Relaxed surfaces of WPt2 (Immm)

Miller indices refer to the conventional cell with roughly a = 2.8 Å, b = 8.3 Å, c = 3.9 Å. A slab's termination, or an adsorbate's site, needn't be the most stable one. Unless it was free, the lattice is the bulk crystal's, which may come from another functional.

A (101) slab (8 Pt and 4 W atoms), relaxed in r2SCAN:
12
Lattice="4.8014 0 0 -2.3726 4.1742 0 0 0 21.5507" pbc="T T F"
Pt 2.351 1.305 7.363
Pt -0.028 2.689 7.363
W 2.415 4.151 7.482
W 0.765 1.315 9.542
Pt 3.157 2.735 9.651
Pt 0.818 4.096 9.651
Pt 1.584 0.032 11.899
Pt -0.755 1.393 11.899
W 1.637 2.813 12.009
W 2.416 4.151 14.069
Pt 2.429 1.439 14.188
Pt 0.051 2.823 14.188

A (101) slab with H2O added as an adsorbate (2 H, 1 O, 24 Pt and 12 W atoms), relaxed in r2SCAN with the first 18 atoms held:
39
Lattice="-7.1741 4.1742 0 -0.0562 -8.3485 0 0 0 21.5507" pbc="T T F"
Pt -0.084 -5.66 6.113
Pt -4.879 -2.869 6.113
Pt -0.078 -2.869 6.113
Pt -2.456 -1.485 6.113
Pt -2.45 1.305 6.113
Pt -4.829 2.689 6.113
W -2.442 -4.198 6.232
W -4.815 -0.023 6.232
W -0.014 -0.023 6.232
W -6.465 -2.859 8.292
W -1.664 -2.859 8.292
W -4.036 1.315 8.292
Pt -1.701 -5.613 8.401
Pt -4.04 -4.252 8.401
Pt -4.073 -1.439 8.401
Pt -6.412 -0.078 8.401
Pt -1.611 -0.078 8.401
Pt -6.446 2.735 8.401
Pt -0.815 -6.96 10.642
Pt -5.649 -4.147 10.642
Pt -0.844 -4.141 10.645
Pt -3.184 -2.78 10.645
W -3.225 -5.542 10.748
W -0.794 -1.364 10.747
Pt -3.226 0.029 10.651
Pt -5.555 1.384 10.651
W -5.586 -1.346 10.787
W -2.446 -4.203 12.81
W -0.019 -0.031 12.813
Pt -2.433 -6.918 12.935
Pt -4.813 -5.533 12.935
Pt -4.805 -2.77 12.923
Pt -7.209 -1.37 12.923
Pt -2.38 -1.364 12.93
W -4.797 0.011 12.881
Pt -7.184 1.431 12.93
O -4.92 -0.217 15.116
H -4.515 -1.09 15.261
H -5.872 -0.356 15.257

A (101) slab with NH3 added as an adsorbate (3 H, 1 N, 24 Pt and 12 W atoms), relaxed in r2SCAN with the first 18 atoms held:
40
Lattice="-7.1741 4.1742 0 -0.0562 -8.3485 0 0 0 21.5507" pbc="T T F"
Pt -0.084 -5.66 6.113
Pt -4.879 -2.869 6.113
Pt -0.078 -2.869 6.113
Pt -2.456 -1.485 6.113
Pt -2.45 1.305 6.113
Pt -4.829 2.689 6.113
W -2.442 -4.198 6.232
W -4.815 -0.023 6.232
W -0.014 -0.023 6.232
W -6.465 -2.859 8.292
W -1.664 -2.859 8.292
W -4.036 1.315 8.292
Pt -1.701 -5.613 8.401
Pt -4.04 -4.252 8.401
Pt -4.073 -1.439 8.401
Pt -6.412 -0.078 8.401
Pt -1.611 -0.078 8.401
Pt -6.446 2.735 8.401
Pt -0.819 -6.966 10.644
Pt -5.651 -4.154 10.644
Pt -0.844 -4.145 10.644
Pt -3.186 -2.782 10.644
Pt -3.229 0.027 10.65
Pt -5.556 1.38 10.65
W -3.228 -5.548 10.745
W -0.797 -1.369 10.746
W -5.591 -1.357 10.779
W -2.449 -4.21 12.806
W -0.019 -0.034 12.812
Pt -2.432 -6.92 12.944
Pt -4.815 -5.533 12.944
Pt -4.808 -2.77 12.915
Pt -7.207 -1.376 12.916
Pt -2.381 -1.367 12.926
W -4.792 0.015 12.887
Pt -7.187 1.428 12.926
N -4.872 -0.109 15.121
H -5.387 -0.935 15.408
H -3.927 -0.157 15.49
H -5.33 0.721 15.485
